Relaxed structures: P63/m Nb3Se4(10-10) on P63/mmc Sm(0001)

5 cells of Nb3Se4(10-10) on 14 of Sm(0001), with [1-210] along [5-4-10]; the film is strained by −4.1% and −4.5% in the plane and +3.6% along its normal. The learned potential PET-MAD placed the film on the substrate, for up to three pairs of terminations. DFT then relaxed up to 6 Å on each side of the interface, with the rest of the substrate held and the rest of the film rigid, and the same atoms of each slab alone.

The interface (60 Nb, 80 Se and 56 Sm atoms), relaxed in r2SCAN+rVV10:
196
Lattice="-1.8157 9.4345 0 -16.341 -3.1448 0 0 0 40.32" pbc="T T F"
Sm -16.339 -1.056 6.714
Sm -12.708 -1.056 6.714
Sm -9.077 -1.056 6.714
Sm -14.524 2.089 6.714
Sm -10.892 2.089 6.714
Sm -7.261 2.089 6.714
Sm -3.63 2.089 6.714
Sm -16.339 5.234 6.714
Sm -12.708 5.234 6.714
Sm -9.077 5.234 6.714
Sm -5.445 5.234 6.714
Sm -1.814 5.234 6.714
Sm -7.261 8.378 6.714
Sm -3.63 8.378 6.714
Sm -16.336 -3.144 9.499
Sm -14.52 0.001 9.499
Sm -10.889 0.001 9.499
Sm -7.257 0.001 9.499
Sm -3.626 0.001 9.499
Sm -16.336 3.146 9.499
Sm -12.704 3.146 9.499
Sm -9.073 3.146 9.499
Sm -5.442 3.146 9.499
Sm -1.81 3.146 9.499
Sm -14.52 6.291 9.499
Sm -10.889 6.291 9.499
Sm -7.257 6.291 9.499
Sm -3.626 6.291 9.499
Sm -16.254 0.891 12.431
Sm -1.789 0.94 12.439
Sm -9.08 1.11 12.408
Sm -5.447 1.117 12.403
Sm -10.894 4.203 12.444
Sm -3.58 4.16 12.358
Sm -7.261 4.285 12.409
Sm -1.776 7.265 12.403
Sm -9.249 7.441 12.411
Sm -5.559 7.394 12.352
Sm -14.573 -2.235 12.525
Sm -12.692 0.945 12.456
Sm -14.47 4.083 12.453
Sm -12.838 7.31 12.455
Sm -3.889 6.363 15.042
Sm -16.281 2.766 15.194
Sm -1.828 3.096 15.224
Sm -7.537 6.603 15.194
Sm -3.655 0.195 15.317
Sm -12.547 2.846 15.326
Sm -8.993 3.25 15.313
Sm -5.439 3.384 15.266
Sm -11.06 6.288 15.296
Sm -14.25 -0.268 15.417
Sm -10.514 0.04 15.377
Sm -7.07 0.403 15.361
Sm -14.568 5.954 15.384
Sm -1.859 9.198 15.489
Se -12.627 4.901 17.396
Se -9.267 5.437 17.364
Se -5.911 5.995 17.393
Se -15.903 4.34 17.497
Se -2.688 6.765 17.514
Se -10.484 2.249 17.599
Se -7.14 2.818 17.589
Se -16.937 1.013 17.684
Se -13.78 1.67 17.694
Se -3.801 3.468 17.654
Se -13.055 -1.887 17.916
Se -9.777 -1.338 17.88
Se -6.445 -0.765 17.927
Se -3.144 -0.126 18.093
Se -16.243 -2.58 18.192
Nb -11.771 0.183 18.532
Nb -8.467 0.751 18.474
Nb -5.164 1.375 18.498
Nb -1.894 2.031 18.598
Nb -15.013 -0.442 18.662
Nb -14.34 5.162 19.334
Nb -11.054 5.754 19.26
Nb -7.756 6.332 19.255
Nb -4.514 6.956 19.333
Nb -12.296 3.23 19.401
Nb -9.002 3.814 19.386
Nb -5.715 4.414 19.435
Nb -17.598 4.501 19.414
Nb -15.562 2.611 19.466
Nb -2.454 5.077 19.492
Nb -9.874 -0.54 20.516
Nb -6.598 0.07 20.512
Nb -13.132 -1.149 20.601
Nb -3.332 0.711 20.602
Nb -16.398 -1.773 20.686
Se -8.581 1.617 20.898
Se -5.332 2.231 20.929
Se -11.841 1.024 20.956
Se -2.072 2.889 21.018
Se -16.182 6.021 21.042
Se -12.916 6.638 20.984
Se -9.659 7.241 20.951
Se -6.411 7.859 20.985
Se -3.142 8.509 21.041
Se -15.116 0.408 21.072
Se -10.75 4.127 21.241
Se -14.012 3.509 21.293
Se -7.497 4.729 21.26
Se -4.238 5.347 21.327
Se -17.292 2.838 21.361
Nb -17.701 4.982 23.018
Nb -14.433 5.611 23.018
Nb -11.164 6.24 23.018
Nb -7.896 6.869 23.018
Nb -4.628 7.498 23.018
Se -16.369 -1.905 23.392
Se -13.101 -1.276 23.392
Se -9.833 -0.647 23.392
Se -6.564 -0.018 23.392
Se -3.296 0.611 23.392
Se -15.827 4.052 24.51
Se -12.559 4.681 24.51
Se -9.291 5.31 24.51
Se -6.022 5.939 24.51
Se -2.754 6.568 24.51
Nb -16.312 6.598 24.883
Nb -13.044 7.228 24.883
Nb -9.775 7.856 24.883
Nb -6.507 8.485 24.883
Nb -3.239 9.114 24.883
Se -14.922 -0.621 26.496
Se -11.654 0.008 26.496
Se -8.386 0.637 26.496
Se -5.117 1.266 26.496
Se -1.849 1.895 26.496
Se -17.83 5.673 26.897
Se -14.561 6.302 26.897
Se -11.293 6.931 26.897
Se -8.025 7.56 26.897
Se -4.757 8.189 26.897
Se -17.107 1.922 27.035
Se -13.838 2.551 27.035
Se -10.57 3.18 27.035
Se -7.302 3.809 27.035
Se -4.034 4.438 27.035
Nb -15.825 4.072 27.412
Nb -12.557 4.701 27.412
Nb -9.289 5.33 27.412
Nb -6.02 5.959 27.412
Nb -2.752 6.588 27.412
Nb -16.669 -0.349 28.369
Nb -13.401 0.28 28.369
Nb -10.132 0.909 28.369
Nb -6.864 1.538 28.369
Nb -3.596 2.167 28.369
Nb -14.617 -2.209 28.556
Nb -11.349 -1.58 28.556
Nb -8.081 -0.951 28.556
Nb -4.812 -0.322 28.556
Nb -1.544 0.307 28.556
Nb -17.277 2.808 29.501
Nb -14.009 3.437 29.501
Nb -10.741 4.066 29.501
Nb -7.473 4.695 29.501
Nb -4.204 5.324 29.501
Se -15.996 4.958 29.878
Se -12.728 5.587 29.878
Se -9.46 6.216 29.878
Se -6.191 6.845 29.878
Se -2.923 7.474 29.878
Se -15.271 1.198 30.028
Se -12.003 1.827 30.028
Se -8.734 2.456 30.028
Se -5.466 3.085 30.028
Se -2.198 3.714 30.028
Se -16.365 -1.944 30.43
Se -13.097 -1.315 30.43
Se -9.829 -0.686 30.43
Se -6.56 -0.057 30.43
Se -3.292 0.572 30.43
Nb -16.779 0.253 32.055
Nb -13.511 0.882 32.055
Nb -10.243 1.511 32.055
Nb -6.975 2.14 32.055
Nb -3.707 2.769 32.055
Se -17.284 2.84 32.4
Se -14.015 3.469 32.4
Se -10.747 4.098 32.4
Se -7.479 4.727 32.4
Se -4.211 5.356 32.4
Se -14.91 -0.657 33.62
Se -11.642 -0.028 33.62
Se -8.373 0.601 33.62
Se -5.105 1.23 33.62
Se -1.837 1.859 33.62
Nb -15.384 1.787 33.771
Nb -12.116 2.416 33.771
Nb -8.848 3.045 33.771
Nb -5.58 3.674 33.771
Nb -2.311 4.303 33.771

The strained slab of P63/m Nb3Se4(10-10) alone (60 Nb and 80 Se atoms), relaxed in r2SCAN+rVV10:
140
Lattice="-1.8157 9.4345 0 -16.341 -3.1448 0 0 0 30.24" pbc="T T F"
Se -15.864 4.21 6.947
Se -12.596 4.84 6.947
Se -9.328 5.468 6.947
Se -6.059 6.097 6.947
Se -2.791 6.726 6.947
Se -16.945 1.025 7.16
Se -13.677 1.654 7.16
Se -10.409 2.284 7.16
Se -7.141 2.912 7.16
Se -3.872 3.541 7.16
Se -16.26 -2.537 7.512
Se -12.992 -1.908 7.512
Se -9.723 -1.279 7.512
Se -6.455 -0.65 7.512
Se -3.187 -0.021 7.512
Nb -14.973 -0.415 8.08
Nb -11.705 0.214 8.08
Nb -8.437 0.843 8.08
Nb -5.169 1.472 8.08
Nb -1.901 2.101 8.08
Nb -17.624 4.552 8.793
Nb -14.356 5.181 8.793
Nb -11.088 5.81 8.793
Nb -7.819 6.439 8.793
Nb -4.551 7.068 8.793
Nb -15.546 2.559 8.882
Nb -12.277 3.188 8.882
Nb -9.009 3.817 8.882
Nb -5.741 4.446 8.882
Nb -2.473 5.075 8.882
Nb -16.405 -1.78 10.081
Nb -13.137 -1.151 10.081
Nb -9.869 -0.522 10.081
Nb -6.6 0.107 10.081
Nb -3.332 0.736 10.081
Se -15.129 0.396 10.529
Se -11.861 1.025 10.529
Se -8.593 1.654 10.529
Se -5.324 2.283 10.529
Se -2.056 2.912 10.529
Se -16.214 6.028 10.498
Se -12.945 6.657 10.498
Se -9.677 7.286 10.498
Se -6.409 7.915 10.498
Se -3.141 8.544 10.498
Se -17.306 2.896 10.759
Se -14.037 3.525 10.759
Se -10.769 4.154 10.759
Se -7.501 4.783 10.759
Se -4.233 5.412 10.759
Nb -17.709 4.984 12.511
Nb -14.441 5.613 12.511
Nb -11.173 6.242 12.511
Nb -7.904 6.871 12.511
Nb -4.636 7.5 12.511
Se -16.377 -1.903 12.886
Se -13.109 -1.274 12.886
Se -9.841 -0.645 12.886
Se -6.572 -0.016 12.886
Se -3.304 0.613 12.886
Se -15.835 4.054 14.003
Se -12.567 4.683 14.003
Se -9.299 5.312 14.003
Se -6.031 5.941 14.003
Se -2.762 6.57 14.003
Nb -16.32 6.601 14.376
Nb -13.052 7.23 14.376
Nb -9.784 7.859 14.376
Nb -6.515 8.488 14.376
Nb -3.247 9.117 14.376
Se -14.93 -0.619 15.989
Se -11.662 0.01 15.989
Se -8.394 0.639 15.989
Se -5.125 1.268 15.989
Se -1.857 1.897 15.989
Se -17.838 5.675 16.39
Se -14.569 6.304 16.39
Se -11.301 6.933 16.39
Se -8.033 7.562 16.39
Se -4.765 8.191 16.39
Se -17.115 1.924 16.528
Se -13.847 2.553 16.528
Se -10.578 3.182 16.528
Se -7.31 3.811 16.528
Se -4.042 4.44 16.528
Nb -15.833 4.074 16.905
Nb -12.565 4.703 16.905
Nb -9.297 5.332 16.905
Nb -6.028 5.961 16.905
Nb -2.76 6.59 16.905
Nb -16.677 -0.347 17.862
Nb -13.409 0.282 17.862
Nb -10.14 0.911 17.862
Nb -6.872 1.54 17.862
Nb -3.604 2.169 17.862
Nb -14.625 -2.207 18.049
Nb -11.357 -1.578 18.049
Nb -8.089 -0.949 18.049
Nb -4.821 -0.32 18.049
Nb -1.552 0.309 18.049
Nb -17.285 2.81 18.994
Nb -14.017 3.439 18.994
Nb -10.749 4.068 18.994
Nb -7.481 4.697 18.994
Nb -4.213 5.326 18.994
Se -16.004 4.96 19.372
Se -12.736 5.589 19.372
Se -9.468 6.218 19.372
Se -6.199 6.847 19.372
Se -2.931 7.476 19.372
Se -15.279 1.2 19.522
Se -12.011 1.829 19.522
Se -8.742 2.458 19.522
Se -5.474 3.087 19.522
Se -2.206 3.716 19.522
Se -16.373 -1.942 19.924
Se -13.105 -1.313 19.924
Se -9.837 -0.684 19.924
Se -6.569 -0.055 19.924
Se -3.3 0.574 19.924
Nb -16.788 0.255 21.549
Nb -13.519 0.884 21.549
Nb -10.251 1.513 21.549
Nb -6.983 2.142 21.549
Nb -3.715 2.771 21.549
Se -17.292 2.842 21.893
Se -14.024 3.471 21.893
Se -10.755 4.1 21.893
Se -7.487 4.729 21.893
Se -4.219 5.358 21.893
Se -14.918 -0.655 23.113
Se -11.65 -0.026 23.113
Se -8.382 0.603 23.113
Se -5.113 1.232 23.113
Se -1.845 1.861 23.113
Nb -15.392 1.789 23.265
Nb -12.124 2.418 23.265
Nb -8.856 3.047 23.265
Nb -5.588 3.676 23.265
Nb -2.319 4.305 23.265

The interface (60 Nb, 80 Se and 56 Sm atoms), relaxed in r2SCAN+rVV10:
196
Lattice="-1.8157 9.4345 0 -16.341 -3.1448 0 0 0 40.32" pbc="T T F"
Sm -16.339 -1.056 6.707
Sm -12.708 -1.056 6.707
Sm -9.077 -1.056 6.707
Sm -14.524 2.089 6.707
Sm -10.892 2.089 6.707
Sm -7.261 2.089 6.707
Sm -3.63 2.089 6.707
Sm -16.339 5.234 6.707
Sm -12.708 5.234 6.707
Sm -9.077 5.234 6.707
Sm -5.445 5.234 6.707
Sm -1.814 5.234 6.707
Sm -7.261 8.378 6.707
Sm -3.63 8.378 6.707
Sm -16.336 -3.144 9.491
Sm -14.52 0.001 9.491
Sm -10.889 0.001 9.491
Sm -7.257 0.001 9.491
Sm -3.626 0.001 9.491
Sm -16.336 3.146 9.491
Sm -12.704 3.146 9.491
Sm -9.073 3.146 9.491
Sm -5.442 3.146 9.491
Sm -1.81 3.146 9.491
Sm -14.52 6.291 9.491
Sm -10.889 6.291 9.491
Sm -7.257 6.291 9.491
Sm -3.626 6.291 9.491
Sm -5.374 7.48 12.15
Sm -7.318 4.129 12.187
Sm -1.713 7.311 12.21
Sm -3.703 4.149 12.28
Sm -9.152 7.492 12.35
Sm -16.348 0.903 12.413
Sm -14.628 4.195 12.444
Sm -10.983 4.319 12.376
Sm -14.4 -2.16 12.477
Sm -10.867 -2.05 12.524
Sm -12.698 1.027 12.548
Sm -9.068 1.124 12.665
Sm -1.669 0.945 12.787
Sm -5.288 1.054 12.774
Sm -7.101 6.496 14.669
Sm -3.597 6.482 14.669
Sm -16.413 2.671 15.229
Sm -12.881 3.06 15.27
Sm -9.382 3.459 15.315
Sm -5.921 3.522 15.326
Sm -14.659 -0.286 15.361
Sm -2.418 3.305 15.437
Sm -13.983 6.388 15.513
Sm -10.401 6.717 15.484
Sm -10.885 0.037 15.579
Sm -17.489 5.896 15.645
Sm -7.13 0.314 15.727
Sm -3.082 -0.247 16.24
Se -7.263 7.93 17.219
Nb -5.173 5.988 17.303
Nb -14.969 4.406 17.362
Nb -11.573 4.917 17.381
Nb -2.016 6.796 17.376
Se -14.422 1.788 17.484
Nb -8.058 5.406 17.497
Se -11.099 2.283 17.555
Se -7.752 2.685 17.618
Se -4.387 3.392 17.728
Se -1.219 4.275 17.751
Se -16.929 5.416 18.668
Se -13.505 6.026 18.68
Se -10.075 6.489 18.737
Se -3.947 7.783 18.759
Nb -16.267 2.812 19.119
Nb -13.009 3.358 19.068
Nb -9.669 3.857 19.108
Nb -6.375 4.341 19.107
Nb -3.223 5.2 19.172
Se -15.832 0.552 20.738
Se -12.577 1.17 20.732
Se -9.295 1.76 20.766
Se -6.019 2.326 20.809
Se -2.764 3.033 20.768
Se -14.74 3.705 21.12
Se -11.482 4.297 21.098
Se -8.181 4.916 21.094
Se -5 5.544 21.128
Se -1.686 6.211 21.136
Se -13.66 -2.013 21.285
Se -10.373 -1.391 21.278
Se -7.114 -0.785 21.251
Se -3.877 -0.152 21.27
Se -0.605 0.489 21.289
Nb -16.765 5.294 21.691
Nb -13.483 5.925 21.692
Nb -10.216 6.522 21.691
Nb -6.963 7.166 21.74
Nb -3.706 7.784 21.694
Nb -14.092 0.26 22.61
Nb -10.834 0.878 22.616
Nb -7.563 1.491 22.642
Nb -4.273 2.128 22.644
Nb -1.01 2.772 22.615
Nb -16.147 2.108 22.808
Nb -12.879 2.737 22.808
Nb -9.61 3.366 22.808
Nb -6.342 3.995 22.808
Nb -3.074 4.624 22.808
Nb -15.3 6.528 23.765
Nb -12.032 7.157 23.765
Nb -8.764 7.786 23.765
Nb -5.496 8.415 23.765
Nb -2.227 9.044 23.765
Se -16.581 4.379 24.145
Se -13.312 5.008 24.145
Se -10.044 5.637 24.145
Se -6.776 6.266 24.145
Se -3.508 6.895 24.145
Se -15.488 -1.303 24.279
Se -12.219 -0.674 24.279
Se -8.951 -0.045 24.279
Se -5.683 0.584 24.279
Se -2.415 1.213 24.279
Se -14.4 1.837 24.682
Se -11.132 2.466 24.682
Se -7.864 3.095 24.682
Se -4.596 3.724 24.682
Se -1.328 4.353 24.682
Nb -13.973 -0.377 26.294
Nb -10.705 0.252 26.294
Nb -7.437 0.881 26.294
Nb -4.168 1.51 26.294
Nb -0.9 2.139 26.294
Se -15.293 6.513 26.668
Se -12.024 7.142 26.668
Se -8.756 7.771 26.668
Se -5.488 8.399 26.668
Se -2.22 9.028 26.668
Se -15.847 0.553 27.786
Se -12.578 1.182 27.786
Se -9.31 1.811 27.786
Se -6.042 2.44 27.786
Se -2.774 3.069 27.786
Nb -15.352 -1.991 28.159
Nb -12.084 -1.362 28.159
Nb -8.815 -0.733 28.159
Nb -5.547 -0.104 28.159
Nb -2.279 0.525 28.159
Se -16.759 5.311 29.859
Se -13.491 5.94 29.859
Se -10.222 6.569 29.859
Se -6.954 7.198 29.859
Se -3.686 7.827 29.859
Se -14.584 2.832 30.149
Se -11.316 3.461 30.149
Se -8.048 4.09 30.149
Se -4.78 4.718 30.149
Se -1.511 5.347 30.149
Se -13.849 -0.987 30.154
Se -10.581 -0.358 30.154
Se -7.313 0.271 30.154
Se -4.045 0.9 30.154
Se -0.776 1.529 30.154
Nb -15.859 0.647 30.556
Nb -12.591 1.276 30.556
Nb -9.323 1.905 30.556
Nb -6.054 2.534 30.556
Nb -2.786 3.163 30.556
Nb -15.014 5.048 31.736
Nb -11.746 5.677 31.736
Nb -8.477 6.306 31.736
Nb -5.209 6.935 31.736
Nb -1.941 7.564 31.736
Nb -15.259 -2.473 31.846
Nb -11.991 -1.844 31.846
Nb -8.723 -1.215 31.846
Nb -5.455 -0.586 31.846
Nb -2.187 0.043 31.846
Nb -14.428 2.018 32.559
Nb -11.16 2.647 32.559
Nb -7.892 3.276 32.559
Nb -4.623 3.905 32.559
Nb -1.355 4.534 32.559
Se -15.715 -0.101 33.122
Se -12.447 0.528 33.122
Se -9.179 1.157 33.122
Se -5.91 1.786 33.122
Se -2.642 2.415 33.122
Se -16.403 3.466 33.462
Se -13.134 4.095 33.462
Se -9.866 4.724 33.462
Se -6.598 5.353 33.462
Se -3.33 5.982 33.462
Se -15.328 6.7 33.693
Se -12.06 7.329 33.693
Se -8.792 7.958 33.693
Se -5.524 8.587 33.693
Se -2.256 9.216 33.693

The strained slab of P63/m Nb3Se4(10-10) alone (60 Nb and 80 Se atoms), relaxed in r2SCAN+rVV10:
140
Lattice="-1.8157 9.4345 0 -16.341 -3.1448 0 0 0 32" pbc="T T F"
Se -6.842 6.768 6.955
Nb -8.21 5.629 8.71
Nb -5.151 6.217 8.711
Nb -14.842 4.309 8.762
Nb -11.469 4.941 8.794
Nb -1.869 6.789 8.794
Se -14.37 1.853 8.864
Se -11.086 2.478 8.881
Se -7.86 3.153 8.866
Se -4.556 3.789 8.867
Se -1.31 4.359 8.88
Se -16.773 5.305 10.12
Se -13.42 5.95 10.12
Se -10.038 6.618 10.158
Se -3.82 7.815 10.158
Nb -16.236 2.731 10.432
Nb -12.963 3.361 10.432
Nb -6.439 4.668 10.418
Nb -9.722 3.989 10.491
Nb -3.137 5.256 10.491
Se -15.817 0.566 12.133
Se -12.549 1.194 12.133
Se -9.279 1.822 12.138
Se -6.013 2.455 12.142
Se -2.745 3.079 12.138
Se -14.726 3.703 12.513
Se -11.461 4.329 12.524
Se -8.168 4.978 12.504
Se -4.948 5.598 12.504
Se -1.649 6.217 12.524
Se -7.076 -0.739 12.646
Se -3.84 -0.116 12.646
Se -13.63 -1.99 12.661
Se -10.353 -1.361 12.663
Se -0.566 0.522 12.663
Nb -16.732 5.306 13.059
Nb -13.458 5.936 13.059
Nb -10.186 6.558 13.059
Nb -6.924 7.191 13.107
Nb -3.66 7.814 13.059
Nb -14.067 0.278 13.998
Nb -10.798 0.904 14
Nb -7.521 1.53 14.003
Nb -4.269 2.156 14.003
Nb -0.993 2.791 14
Nb -16.123 2.148 14.186
Nb -12.854 2.777 14.186
Nb -9.586 3.406 14.186
Nb -6.318 4.035 14.186
Nb -3.05 4.664 14.186
Nb -15.276 6.568 15.143
Nb -12.008 7.197 15.143
Nb -8.74 7.826 15.143
Nb -5.471 8.455 15.143
Nb -2.203 9.084 15.143
Se -16.556 4.419 15.523
Se -13.288 5.048 15.523
Se -10.02 5.677 15.523
Se -6.752 6.306 15.523
Se -3.484 6.935 15.523
Se -15.463 -1.263 15.657
Se -12.195 -0.634 15.657
Se -8.927 -0.005 15.657
Se -5.659 0.624 15.657
Se -2.39 1.253 15.657
Se -14.376 1.877 16.06
Se -11.108 2.506 16.06
Se -7.84 3.135 16.06
Se -4.572 3.764 16.06
Se -1.304 4.393 16.06
Nb -13.949 -0.337 17.672
Nb -10.681 0.292 17.672
Nb -7.413 0.921 17.672
Nb -4.144 1.55 17.672
Nb -0.876 2.179 17.672
Se -15.268 6.553 18.046
Se -12 7.182 18.046
Se -8.732 7.81 18.046
Se -5.464 8.439 18.046
Se -2.196 9.068 18.046
Se -15.822 0.593 19.164
Se -12.554 1.222 19.164
Se -9.286 1.851 19.164
Se -6.018 2.48 19.164
Se -2.75 3.109 19.164
Nb -15.328 -1.951 19.537
Nb -12.059 -1.322 19.537
Nb -8.791 -0.693 19.537
Nb -5.523 -0.064 19.537
Nb -2.255 0.565 19.537
Se -16.735 5.351 21.237
Se -13.466 5.98 21.237
Se -10.198 6.609 21.237
Se -6.93 7.237 21.237
Se -3.662 7.867 21.237
Se -13.825 -0.947 21.532
Se -10.557 -0.318 21.532
Se -7.289 0.311 21.532
Se -4.021 0.94 21.532
Se -0.752 1.569 21.532
Se -14.56 2.872 21.527
Se -11.292 3.501 21.527
Se -8.024 4.13 21.527
Se -4.755 4.758 21.527
Se -1.487 5.388 21.527
Nb -15.835 0.687 21.934
Nb -12.567 1.316 21.934
Nb -9.299 1.945 21.934
Nb -6.03 2.574 21.934
Nb -2.762 3.203 21.934
Nb -14.99 5.088 23.114
Nb -11.722 5.717 23.114
Nb -8.453 6.346 23.114
Nb -5.185 6.975 23.114
Nb -1.917 7.604 23.114
Nb -15.235 -2.433 23.224
Nb -11.967 -1.804 23.224
Nb -8.699 -1.175 23.224
Nb -5.431 -0.546 23.224
Nb -2.162 0.083 23.224
Nb -14.404 2.058 23.938
Nb -11.136 2.687 23.938
Nb -7.868 3.316 23.938
Nb -4.599 3.945 23.938
Nb -1.331 4.574 23.938
Se -15.691 -0.061 24.5
Se -12.423 0.568 24.5
Se -9.155 1.197 24.5
Se -5.886 1.826 24.5
Se -2.618 2.455 24.5
Se -16.378 3.506 24.84
Se -13.11 4.135 24.84
Se -9.842 4.764 24.84
Se -6.574 5.393 24.84
Se -3.306 6.022 24.84
Se -15.304 6.74 25.071
Se -12.036 7.369 25.071
Se -8.768 7.998 25.071
Se -5.5 8.627 25.071
Se -2.231 9.256 25.071
